Relaxed point defects in TiAl3 (I4/mmm)

Each is one defect in a periodic cell, named by the atoms that it adds and removes. Nearby atoms may have rearranged, and its site needn't be the most stable one. Unless it was free, the lattice is the bulk crystal's, which may come from another functional.

Au in place of one Ti atom (Al48AuTi15), relaxed in r2SCAN:
64
Lattice="7.6478 7.6478 0 0 -7.6478 8.5617 15.2957 -15.2957 17.1234" pbc="T T T"
Au 0 0 0
Al 1.908 1.908 0
Ti 3.824 3.824 0
Al 5.74 5.74 0
Al 3.829 1.912 2.133
Al 5.736 3.819 2.133
Al 1.974 0 2.176
Al 7.648 5.674 2.176
Al 0 -3.824 4.281
Al 3.824 -3.824 4.281
Ti 1.904 -1.904 4.256
Ti 5.744 -1.904 4.305
Al 3.824 0 4.281
Al 7.648 0 4.303
Ti 9.551 1.904 4.305
Al 3.829 -5.736 6.429
Al 5.736 -3.829 6.429
Al 7.648 -1.974 6.386
Al 9.622 0 6.386
Ti 3.86 -7.648 8.562
Ti 7.648 -7.648 8.562
Al 5.738 -5.738 8.562
Al 9.558 -5.738 8.562
Ti 7.648 -3.86 8.562
Ti 11.472 -3.824 8.562
Al 9.556 -1.908 8.562
Al 13.385 -1.91 8.562
Al 7.648 -9.557 10.709
Al 5.739 -7.648 10.709
Al 9.557 -7.648 10.709
Al 7.648 -5.739 10.709
Al 11.467 -5.736 10.695
Al 9.56 -3.829 10.695
Al 13.384 -3.819 10.695
Al 11.476 -1.912 10.695
Al 7.648 -11.472 12.843
Al 11.472 -11.472 12.843
Al 11.472 -7.648 12.843
Ti 13.392 -5.744 12.818
Ti 9.551 -9.551 12.867
Al 11.467 -13.384 14.99
Al 9.56 -11.476 14.99
Al 13.384 -11.467 14.99
Al 11.476 -9.56 14.99
Al 15.296 -9.557 14.976
Al 13.387 -7.648 14.976
Al 17.205 -7.648 14.976
Al 15.296 -5.739 14.976
Ti 11.436 -15.296 17.123
Al 13.388 -13.388 17.123
Ti 15.296 -11.436 17.123
Al 17.206 -9.558 17.123
Al 13.322 -15.296 19.299
Al 15.296 -13.322 19.299
Al 17.208 -11.467 19.256
Al 19.115 -9.56 19.256
Ti 13.392 -17.199 21.38
Al 15.296 -15.296 21.382
Ti 17.199 -13.392 21.38
Ti 21.04 -13.392 21.429
Al 15.296 -20.97 23.509
Al 20.97 -15.296 23.509
Al 17.208 -19.115 23.552
Al 19.115 -17.208 23.552

Au in place of one Al atom (Al47AuTi16), relaxed in r2SCAN:
64
Lattice="7.6478 7.6478 0 0 -7.6478 8.5617 15.2957 -15.2957 17.1234" pbc="T T T"
Ti 3.819 3.819 0
Al 3.833 1.912 2.14
Al 5.738 3.822 2.14
Al 7.648 5.726 2.141
Al 0 -3.823 4.281
Al 3.819 -3.82 4.278
Al 3.829 -0.004 4.278
Al 7.648 -0.001 4.281
Ti 9.558 1.912 4.285
Al 3.812 -5.736 6.428
Al 5.735 -3.827 6.418
Al 3.824 -1.912 6.421
Al 7.648 -1.924 6.414
Al 5.739 -0.001 6.424
Al 9.557 -0.001 6.424
Ti 7.648 -0.041 8.543
Ti 3.819 -7.643 8.562
Al 5.735 -5.736 8.562
Ti 7.648 -3.826 8.557
Al 9.564 -1.917 8.565
Al 13.38 -1.907 8.565
Al 3.824 -9.56 10.702
Al 7.648 -9.55 10.703
Al 5.738 -7.645 10.702
Al 9.557 -7.645 10.702
Al 7.648 -5.736 10.702
Al 11.462 -5.736 10.702
Al 9.557 -3.826 10.702
Al 13.393 -3.833 10.702
Ti 5.741 -9.565 12.842
Ti 9.554 -9.565 12.842
Ti 13.389 -9.555 12.842
Al 11.467 -7.652 12.839
Al 15.296 -3.85 12.803
Ti 13.342 -5.736 12.862
Al 11.484 -13.384 14.99
Al 9.561 -11.475 14.98
Al 13.387 -11.47 14.986
Al 11.472 -9.56 14.983
Al 15.296 -9.548 14.976
Al 13.382 -7.645 14.98
Al 17.209 -7.645 14.98
Al 15.296 -5.736 14.981
Ti 11.476 -15.29 17.123
Al 9.561 -13.384 17.123
Ti 11.476 -11.477 17.123
Ti 15.296 -11.43 17.104
Al 17.212 -9.555 17.126
Al 21.027 -9.564 17.126
Ti 15.296 -7.646 17.119
Al 13.41 -13.384 17.163
Al 17.181 -13.384 17.163
Al 11.472 -17.208 19.264
Al 13.393 -15.286 19.264
Al 17.198 -15.286 19.264
Au 15.296 -13.384 19.264
Al 17.198 -11.481 19.264
Al 11.476 -19.115 21.401
Ti 17.202 -17.203 21.404
Al 15.296 -15.269 21.364
Ti 17.249 -13.384 21.423
Ti 21.033 -13.384 21.409
Al 15.296 -21.032 23.547
Al 17.205 -19.118 23.548
